Relaxed structures: P63/mmc Ru(0001) on F-43m InP(110)

15 cells of Ru(0001) on 4 of InP(110), with [11-20] along [1-10]; the film is strained by +2.8% and +0.7% in the plane and −0.7% along its normal. The learned potential PET-MAD placed the film on the substrate, for up to three pairs of terminations. DFT then relaxed up to 6 Å on each side of the interface, with the rest of the substrate held and the rest of the film rigid, and the same atoms of each slab alone.

The interface (In44P44Ru90), relaxed in r2SCAN+rVV10:
178
Lattice="-8.3241 0 0 -4.162 -11.772 0 0 0 48" pbc="T T F"
P -10.407 -7.537 7.178
P -6.245 -7.537 7.178
P -6.245 -1.651 7.178
P -2.083 -1.651 7.178
In -8.327 -6.304 7.839
In -4.165 -6.304 7.839
In -8.327 -0.418 7.839
In -4.165 -0.418 7.839
In -10.403 -8.842 9.398
In -6.241 -8.842 9.398
In -6.24 -2.956 9.398
In -2.079 -2.956 9.398
P -8.322 -10.306 9.498
P -4.16 -10.306 9.498
P -8.322 -4.42 9.498
P -4.16 -4.42 9.498
P -10.404 -7.389 11.532
P -6.242 -7.389 11.532
P -6.242 -1.503 11.532
P -2.08 -1.503 11.532
In -8.322 -5.907 11.592
In -4.16 -5.907 11.592
In -8.322 -0.021 11.592
In -4.16 -0.021 11.592
P -8.324 -10.3 13.638
P -4.162 -10.3 13.638
In -10.405 -8.829 13.638
In -6.243 -8.829 13.638
P -8.324 -4.415 13.638
P -4.162 -4.415 13.638
In -6.243 -2.943 13.638
In -2.081 -2.943 13.638
P -10.405 -7.358 15.719
P -6.243 -7.358 15.719
In -8.324 -5.886 15.719
In -4.162 -5.886 15.719
P -6.243 -1.472 15.719
P -2.081 -1.472 15.719
In -4.162 0 15.719
In 0 0 15.719
P -8.324 -10.3 17.8
P -4.162 -10.3 17.8
In -10.405 -8.829 17.8
In -6.243 -8.829 17.8
P -8.324 -4.415 17.8
P -4.162 -4.415 17.8
In -6.243 -2.943 17.8
In -2.081 -2.943 17.8
P -10.405 -7.358 19.881
P -6.243 -7.358 19.881
In -8.324 -5.886 19.881
In -4.162 -5.886 19.881
P -6.243 -1.472 19.881
P -2.081 -1.472 19.881
In -4.162 0 19.881
In 0 0 19.881
P -8.324 -10.3 21.962
P -4.162 -10.3 21.962
In -10.405 -8.829 21.962
In -6.243 -8.829 21.962
P -8.324 -4.415 21.962
P -4.162 -4.415 21.962
In -6.243 -2.943 21.962
In -2.081 -2.943 21.962
In -0.04 -0.105 23.937
In -8.312 -5.87 24.044
In -4.152 -5.877 24.029
P -6.235 -1.462 24.026
In -4.146 -0.028 24.003
P -6.234 -7.353 24.09
P -10.399 -7.327 24.051
P -2.104 -1.544 24.115
P -4.199 -10.362 25.926
P -8.447 -10.23 25.991
P -4.059 -4.324 26.038
P -8.279 -4.376 26.098
In -6.185 -2.909 26.106
In -6.275 -8.884 26.154
In -10.56 -8.748 26.153
In -1.993 -2.82 26.404
In -8.52 -11.367 28.191
In -12.112 -11.317 28.177
In -7.7 -5.544 28.252
In -4.534 -5.345 28.251
P -6.066 -2.204 28.616
P -1.914 -1.435 28.65
P -6.22 -8.375 28.662
P -11.19 -8.323 28.672
Ru -4.595 -7.524 30.102
Ru -6.054 -0.502 30.265
Ru -11.53 -9.887 30.382
Ru -8.809 -9.888 30.446
Ru -6.06 -9.909 30.363
Ru -7.474 -7.514 30.372
Ru -6.071 -5.204 30.437
Ru -7.416 -2.859 30.384
Ru -4.671 -2.877 30.359
Ru -1.878 -2.9 30.417
Ru -3.23 -0.483 30.385
Ru -0.541 -0.51 30.403
Ru -10.138 -7.489 30.465
Ru -8.88 -5.176 30.533
Ru -3.177 -5.168 30.493
Ru -10.195 -10.683 32.448
Ru -4.651 -10.662 32.441
Ru -6.021 -8.325 32.429
Ru -4.636 -6 32.435
Ru -6.042 -3.602 32.439
Ru -7.418 -1.262 32.421
Ru -4.656 -1.263 32.413
Ru -7.426 -10.673 32.452
Ru -8.797 -8.327 32.49
Ru -3.267 -8.306 32.456
Ru -7.428 -5.973 32.493
Ru -8.816 -3.602 32.515
Ru -3.263 -3.611 32.499
Ru -1.884 -1.297 32.479
Ru -10.203 -5.959 32.563
Ru -4.655 -7.539 34.54
Ru -6.037 -0.473 34.535
Ru -3.268 -0.474 34.543
Ru -0.479 -0.469 34.538
Ru -11.587 -9.897 34.557
Ru -8.811 -9.905 34.568
Ru -6.031 -9.893 34.567
Ru -10.206 -7.557 34.571
Ru -7.404 -7.548 34.555
Ru -8.792 -5.174 34.58
Ru -6.024 -5.178 34.556
Ru -3.291 -5.178 34.586
Ru -7.415 -2.819 34.563
Ru -4.661 -2.822 34.559
Ru -1.88 -2.827 34.58
Ru -10.199 -10.683 36.688
Ru -7.424 -10.683 36.688
Ru -4.65 -10.683 36.688
Ru -8.812 -8.329 36.688
Ru -6.037 -8.329 36.688
Ru -3.262 -8.329 36.688
Ru -10.199 -5.974 36.688
Ru -7.424 -5.974 36.688
Ru -4.65 -5.974 36.688
Ru -8.812 -3.62 36.688
Ru -6.037 -3.62 36.688
Ru -3.262 -3.62 36.688
Ru -7.424 -1.265 36.688
Ru -4.65 -1.265 36.688
Ru -1.875 -1.265 36.688
Ru -11.587 -9.908 38.822
Ru -8.812 -9.908 38.822
Ru -6.037 -9.908 38.822
Ru -10.2 -7.554 38.822
Ru -7.425 -7.554 38.822
Ru -4.65 -7.554 38.822
Ru -8.812 -5.199 38.822
Ru -6.037 -5.199 38.822
Ru -3.263 -5.199 38.822
Ru -7.425 -2.845 38.822
Ru -4.65 -2.845 38.822
Ru -1.875 -2.845 38.822
Ru -6.037 -0.49 38.822
Ru -3.263 -0.49 38.822
Ru -0.488 -0.49 38.822
Ru -10.199 -10.68 40.855
Ru -7.424 -10.68 40.855
Ru -4.649 -10.68 40.855
Ru -8.812 -8.325 40.855
Ru -6.037 -8.325 40.855
Ru -3.262 -8.325 40.855
Ru -10.199 -5.971 40.855
Ru -7.424 -5.971 40.855
Ru -4.649 -5.971 40.855
Ru -8.812 -3.616 40.855
Ru -6.037 -3.616 40.855
Ru -3.262 -3.616 40.855
Ru -7.424 -1.262 40.855
Ru -4.649 -1.262 40.855
Ru -1.875 -1.262 40.855

The strained slab of P63/mmc Ru(0001) alone (Ru90), relaxed in r2SCAN+rVV10:
90
Lattice="-8.3241 0 0 -4.162 -11.772 0 0 0 24" pbc="T T F"
Ru -11.581 -9.871 6.793
Ru -8.807 -9.871 6.793
Ru -6.032 -9.871 6.793
Ru -10.194 -7.517 6.793
Ru -7.419 -7.517 6.793
Ru -4.644 -7.517 6.793
Ru -8.807 -5.162 6.793
Ru -6.032 -5.162 6.793
Ru -3.257 -5.162 6.793
Ru -7.419 -2.808 6.793
Ru -4.644 -2.808 6.793
Ru -1.87 -2.808 6.793
Ru -6.032 -0.453 6.793
Ru -3.257 -0.453 6.793
Ru -0.482 -0.453 6.793
Ru -10.19 -10.649 8.808
Ru -7.416 -10.649 8.808
Ru -4.641 -10.649 8.808
Ru -8.803 -8.295 8.808
Ru -6.028 -8.295 8.808
Ru -3.254 -8.295 8.808
Ru -10.19 -5.941 8.808
Ru -7.416 -5.941 8.808
Ru -4.641 -5.941 8.808
Ru -8.803 -3.586 8.808
Ru -6.028 -3.586 8.808
Ru -3.254 -3.586 8.808
Ru -7.416 -1.232 8.808
Ru -4.641 -1.232 8.808
Ru -1.866 -1.232 8.808
Ru -11.58 -9.867 10.921
Ru -8.806 -9.867 10.921
Ru -6.031 -9.867 10.921
Ru -10.193 -7.512 10.921
Ru -7.418 -7.512 10.921
Ru -4.644 -7.512 10.921
Ru -8.806 -5.158 10.921
Ru -6.031 -5.158 10.921
Ru -3.256 -5.158 10.921
Ru -7.418 -2.804 10.921
Ru -4.644 -2.804 10.921
Ru -1.869 -2.804 10.921
Ru -6.031 -0.449 10.921
Ru -3.256 -0.449 10.921
Ru -0.482 -0.449 10.921
Ru -10.198 -10.653 13.048
Ru -7.423 -10.653 13.048
Ru -4.648 -10.653 13.048
Ru -8.81 -8.299 13.048
Ru -6.035 -8.299 13.048
Ru -3.261 -8.299 13.048
Ru -10.197 -5.944 13.048
Ru -7.423 -5.944 13.048
Ru -4.648 -5.944 13.048
Ru -8.81 -3.59 13.048
Ru -6.035 -3.59 13.048
Ru -3.261 -3.59 13.048
Ru -7.423 -1.235 13.048
Ru -4.648 -1.235 13.048
Ru -1.873 -1.235 13.048
Ru -11.585 -9.878 15.181
Ru -8.811 -9.878 15.181
Ru -6.036 -9.878 15.181
Ru -10.198 -7.524 15.181
Ru -7.423 -7.524 15.181
Ru -4.649 -7.524 15.181
Ru -8.811 -5.169 15.181
Ru -6.036 -5.169 15.181
Ru -3.261 -5.169 15.181
Ru -7.423 -2.815 15.181
Ru -4.649 -2.815 15.181
Ru -1.874 -2.815 15.181
Ru -6.036 -0.46 15.181
Ru -3.261 -0.46 15.181
Ru -0.487 -0.46 15.181
Ru -10.197 -10.649 17.215
Ru -7.423 -10.649 17.215
Ru -4.648 -10.649 17.215
Ru -8.81 -8.295 17.215
Ru -6.035 -8.295 17.215
Ru -3.261 -8.295 17.215
Ru -10.197 -5.941 17.215
Ru -7.423 -5.941 17.215
Ru -4.648 -5.941 17.215
Ru -8.81 -3.586 17.215
Ru -6.035 -3.586 17.215
Ru -3.261 -3.586 17.215
Ru -7.423 -1.232 17.215
Ru -4.648 -1.232 17.215
Ru -1.873 -1.232 17.215
